Relaxed surfaces of Ca3Al2O6 (R-3m)

Miller indices refer to the conventional cell with roughly a = 10.8 Å, c = 13.3 Å. A slab's termination, or an adsorbate's site, needn't be the most stable one. Unless it was free, the lattice is the bulk crystal's, which may come from another functional.

A (10-11) slab (12 Al, 18 Ca and 36 O atoms), relaxed in r2SCAN+rVV10 with the first 26 atoms held:
66
Lattice="7.6631 0 0 0.0183 7.6631 0 0 0 30.3461" pbc="T T F"
Al 2.148 1.956 13.043
Al 5.72 5.52 13.043
Al 5.552 2.116 13.203
O 3.85 1.793 13.366
O 5.879 3.818 13.366
Ca 1.838 5.839 13.363
O 1.6 0.425 13.588
O 1.616 3.527 13.58
O 4.15 6.056 13.58
O 7.253 6.064 13.588
O 6.099 1.567 14.734
Ca 0.027 3.813 15.173
Ca 3.859 3.813 15.173
Ca 0.037 7.645 15.173
Ca 3.868 7.645 15.173
O 1.618 6.059 15.612
O 0.465 1.563 16.758
O 3.568 1.571 16.766
O 6.102 4.099 16.766
O 6.118 7.202 16.758
Ca 5.88 1.788 16.983
O 1.839 3.809 16.98
O 3.868 5.833 16.98
Al 2.166 5.51 17.143
Al 1.998 2.107 17.303
Al 5.57 5.67 17.303
Ca 0.279 4.071 7.827
O 2.001 5.392 7.847
Ca 3.822 4.111 8.019
O 0.428 2.011 8.633
O 5.947 4.447 8.574
O 3.477 2.161 9.159
Ca 5.916 1.887 9.337
Al 2.107 5.575 9.618
Al 1.794 2.364 9.68
Al 5.546 5.737 9.75
O 5.744 7.454 9.655
O 3.83 5.521 9.805
O 1.301 4.064 9.972
Ca 3.63 0.205 10.895
O 1.727 6.65 10.902
O 1.689 1.791 11.33
O 6.223 5.466 11.325
Ca 7.558 7.601 11.546
O 6.236 1.797 11.633
Ca 7.633 3.686 11.734
O 1.721 6.174 18.694
Ca 7.658 7.659 18.666
Ca 3.765 7.652 18.889
O 1.852 1.436 18.955
O 6.059 5.876 18.968
Ca 7.494 3.774 19.06
O 6.363 1.737 19.327
O 3.905 1.807 20.53
Al 2.173 2.075 20.559
O 1.443 3.619 20.675
Al 5.779 5.683 20.696
Al 5.551 2.323 20.791
O 5.923 3.983 20.845
Ca 1.853 5.718 20.875
O 4.171 6.397 21.003
O 7.272 6.407 21.331
O 1.836 0.829 21.81
Ca 3.943 0.455 22.325
O 5.811 1.55 22.366
Ca 7.56 0.428 22.575

A (01-12) slab (12 Al, 18 Ca and 36 O atoms), relaxed in r2SCAN+rVV10 with the first 24 atoms held:
66
Lattice="7.6631 0 0 0 10.8502 0 0 0 26.7796" pbc="T T F"
O 6.099 3.992 11.493
O 6.099 6.858 11.493
O 5.879 1.433 12.114
O 1.616 1.79 12.06
O 1.616 9.06 12.06
O 5.879 9.417 12.114
O 0.465 5.425 12.922
O 3.568 5.425 12.934
Al 5.72 0 13.087
Ca 5.88 5.425 13.241
Ca 0.027 2.713 13.39
Ca 3.859 2.713 13.39
Ca 0.027 8.138 13.39
Ca 3.859 8.138 13.39
Ca 1.838 0 13.539
Al 1.998 5.425 13.692
O 4.15 0 13.846
O 7.253 0 13.858
O 6.102 3.635 14.72
O 1.839 3.992 14.666
O 1.839 6.858 14.666
O 6.102 7.215 14.72
O 1.618 1.433 15.287
O 1.618 9.417 15.287
O 0.403 0.24 7.405
O 3.605 0.07 7.513
Ca 5.911 10.376 7.846
Al 1.96 10.645 8.178
Ca 0.208 2.301 8.253
Ca 3.859 2.017 8.391
O 5.925 1.826 9.184
O 1.943 1.238 9.296
O 1.713 9.375 9.315
O 6.327 9.156 9.482
O 1.115 3.669 9.705
O 1.881 6.584 10.25
Al 2.202 8.255 10.546
Al 2.053 2.485 10.557
O 3.779 2.939 10.558
Ca 0.098 5.442 10.724
Ca 0.157 10.423 10.731
Al 5.53 2.531 10.8
Ca 3.837 5.67 10.769
Al 5.566 8.351 10.8
O 3.878 8.056 10.952
O 3.84 2.631 15.828
Ca 3.881 0.245 16.01
Al 2.151 2.926 15.98
Ca 7.561 4.997 16.049
Al 2.188 7.957 15.979
Ca 7.62 0.017 16.056
Al 5.516 2.83 16.234
Al 5.665 7.91 16.223
O 3.939 8.364 16.222
O 5.837 1.159 16.529
O 6.603 9.094 17.075
O 1.391 3.73 17.298
O 6.005 3.95 17.464
O 5.775 6.663 17.483
O 1.792 7.251 17.595
Ca 3.859 7.442 18.389
Ca 7.51 7.726 18.526
Al 5.758 5.22 18.602
Ca 1.807 4.951 18.933
O 4.113 5.495 19.266
O 7.315 5.665 19.375

A (10-14) slab (24 Al, 36 Ca and 72 O atoms), relaxed in r2SCAN+rVV10 with the first 46 atoms held:
132
Lattice="10.8502 0 0 0 13.2834 0 0 0 27.5627" pbc="T T F"
O 3.635 10.889 11.716
O 7.215 10.889 11.716
Ca 5.425 5.46 12.048
Al 0 5.242 12.089
O 2.866 2.2 12.22
Ca 5.425 2.2 12.22
O 7.984 2.2 12.22
Ca 0 8.842 12.22
Ca 5.425 8.842 12.22
Ca 5.425 12.223 12.392
Al 0 12.441 12.351
O 3.635 6.794 12.724
O 7.215 6.794 12.724
O 1.433 13.142 13.045
O 9.417 13.142 13.045
O 0 10.924 13.154
Al 2.523 1.121 13.541
Al 8.327 1.121 13.541
O 3.992 0.237 13.584
O 6.858 0.237 13.584
O 5.425 3.87 13.754
Ca 2.713 4.41 13.781
Ca 8.138 4.41 13.781
O 0 4.951 13.808
Ca 2.713 11.052 13.781
Ca 8.138 11.052 13.781
Al 2.902 7.699 14.021
Al 7.948 7.699 14.021
O 1.433 8.584 13.978
O 9.417 8.584 13.978
O 5.425 11.179 14.409
O 3.992 8.962 14.518
O 6.858 8.962 14.518
O 1.79 2.027 14.838
O 9.06 2.027 14.838
Al 5.425 9.663 15.212
Ca 0 9.881 15.17
Ca 0 6.621 15.342
O 2.559 6.621 15.342
O 8.291 6.621 15.342
Ca 0 13.262 15.342
Ca 5.425 13.262 15.342
Ca 0 3.36 15.515
Al 5.425 3.578 15.473
O 1.79 11.215 15.846
O 9.06 11.215 15.846
O 9.362 0.295 7.447
O 4.919 7.498 7.716
Ca 2.952 8.058 7.825
Ca 7.925 2.167 7.938
O 4.408 13.038 8.003
Al 8.258 12.521 8.147
O 5.774 2.371 8.216
Al 3.171 11.95 8.273
O 3.35 10.292 8.584
O 1.654 6.439 8.657
Al 5.426 0.818 8.936
O 9.423 5.951 8.925
O 1.673 12.478 8.894
O 7.125 0.205 8.964
Ca 0.144 0.964 9.017
O 8.474 11.072 8.97
Ca 5.306 4.397 9.08
Ca 0.16 4.58 9.095
Ca 10.736 7.623 9.337
Al 5.426 7.797 9.317
Ca 10.827 10.907 9.507
O 1.899 2.142 9.632
O 9.328 2.634 9.58
O 6.639 8.834 10.03
O 5.864 6.311 10.068
O 3.986 8.341 10.303
O 1.381 9.408 10.299
Al 3.071 9.849 10.339
Al 7.886 9.977 10.305
Ca 8.05 6.563 10.545
O 9.397 9.135 10.471
O 5.019 0.597 10.649
O 6.729 3.851 10.716
Ca 2.574 6.433 10.725
O 10.415 12.736 10.675
Ca 2.774 0.265 10.794
Al 2.476 3.223 10.847
O 3.828 4.313 10.761
Al 8.374 3.337 10.912
Ca 8.137 13.178 11.064
O 1.232 4.353 11.271
O 0.311 6.794 11.413
O 9.208 4.68 11.697
O 3.783 4.14 15.866
O 5.736 2.027 16.15
O 6.657 4.468 16.292
Ca 2.712 8.926 16.499
Al 2.949 5.484 16.651
Al 7.901 5.598 16.716
Ca 7.999 2.387 16.838
O 9.253 4.508 16.802
O 1.304 4.97 16.847
Ca 8.199 8.556 16.769
O 10.444 8.224 16.913
O 4.99 9.368 16.888
Ca 2.625 2.258 17.018
O 3.972 12.969 17.092
Al 8.496 12.254 17.223
O 9.411 0.48 17.26
Al 2.461 12.127 17.258
O 6.806 12.696 17.264
O 0.439 2.509 17.495
O 1.214 13.269 17.533
O 7.324 6.678 17.93
O 3.903 6.187 17.982
Ca 5.402 11.197 18.056
Al 0.001 1.023 18.245
Ca 5.311 1.198 18.225
Ca 5.585 4.24 18.467
Ca 10.731 4.424 18.482
Ca 5.569 7.856 18.546
O 3.998 2.87 18.637
Al 0.001 8.003 18.627
O 1.7 8.616 18.599
O 3.049 11.032 18.593
O 7.098 9.626 18.669
O 7.079 2.381 18.906
O 8.775 11.812 18.979
O 0.349 6.45 19.347
Al 8.596 10.154 19.29
Al 2.833 9.583 19.415
Ca 2.5 6.653 19.625
O 9.833 9.066 19.56
Ca 8.377 0.762 19.738
O 10.344 1.323 19.847
O 3.937 8.525 20.116

A (01-12) slab (18 Al, 27 Ca and 54 O atoms), relaxed in r2SCAN+rVV10 with the first 45 atoms held:
99
Lattice="7.6631 0 0 0 10.8502 0 0 0 32.1918" pbc="T T F"
O 0.465 5.425 12.922
O 3.568 5.425 12.934
Al 5.72 0 13.087
Ca 5.88 5.425 13.241
Ca 0.027 2.713 13.39
Ca 3.859 2.713 13.39
Ca 0.027 8.138 13.39
Ca 3.859 8.138 13.39
Ca 1.838 0 13.539
Al 1.998 5.425 13.692
O 4.15 0 13.846
O 7.253 0 13.858
O 6.102 3.635 14.72
O 1.839 3.992 14.666
O 1.839 6.858 14.666
O 6.102 7.215 14.72
O 1.618 1.433 15.287
O 1.618 9.417 15.287
Al 2.166 2.902 15.983
Al 2.166 7.948 15.983
Ca 0.037 0 16.096
Ca 3.868 0 16.096
O 3.868 2.559 16.096
Ca 0.037 5.425 16.096
O 3.868 8.291 16.096
Al 5.57 2.902 16.209
Al 5.57 7.948 16.209
O 6.118 1.433 16.905
O 6.118 9.417 16.905
O 1.634 3.635 17.472
O 5.897 3.992 17.526
O 5.897 6.858 17.526
O 1.634 7.215 17.472
O 0.483 0 18.334
O 3.586 0 18.346
Al 5.738 5.425 18.499
Ca 5.898 0 18.653
Ca 0.046 2.713 18.802
Ca 3.877 2.713 18.802
Ca 0.046 8.138 18.802
Ca 3.877 8.138 18.802
Ca 1.856 5.425 18.951
Al 2.016 0 19.105
O 4.169 5.425 19.258
O 7.271 5.425 19.27
O 3.543 0.235 7.547
O 0.373 0.341 7.491
Ca 5.825 10.539 7.933
Al 1.934 10.722 8.235
Ca 0.226 2.377 8.306
Ca 3.753 2.197 8.38
O 5.866 1.972 9.05
O 1.683 9.362 9.243
O 1.896 1.224 9.481
O 6.177 9.32 9.613
O 1.271 3.719 9.695
O 1.829 6.632 10.247
O 3.837 3.042 10.546
Al 2.14 8.302 10.533
Al 2.127 2.54 10.652
Al 5.539 2.513 10.739
Ca 0.105 5.398 10.703
Ca 3.765 5.712 10.734
Ca 0.102 10.458 10.687
Al 5.505 8.345 10.87
O 5.939 6.666 11.135
O 3.793 8.152 11.061
O 6.276 3.8 11.595
O 5.818 1.201 11.834
O 1.427 9.123 11.961
O 1.885 2.023 12.276
O 5.867 9.192 12.383
O 1.869 9.192 19.809
O 5.851 2.023 19.916
O 6.31 9.123 20.23
O 1.918 1.201 20.358
O 1.46 3.8 20.597
O 1.797 6.666 21.057
O 3.943 8.152 21.131
Al 2.231 8.345 21.321
Al 2.197 2.513 21.453
Al 5.609 2.54 21.54
Ca 7.631 5.398 21.489
Ca 3.971 5.712 21.458
Ca 7.634 10.458 21.504
O 3.899 3.042 21.646
Al 5.596 8.302 21.659
O 5.907 6.632 21.945
O 6.465 3.719 22.497
O 1.559 9.32 22.579
O 5.84 1.224 22.711
O 6.053 9.362 22.949
O 1.87 1.972 23.142
Ca 3.983 2.197 23.811
Ca 7.51 2.377 23.886
Al 5.802 10.722 23.957
Ca 1.911 10.539 24.259
O 4.194 0.235 24.645
O 7.363 0.341 24.701
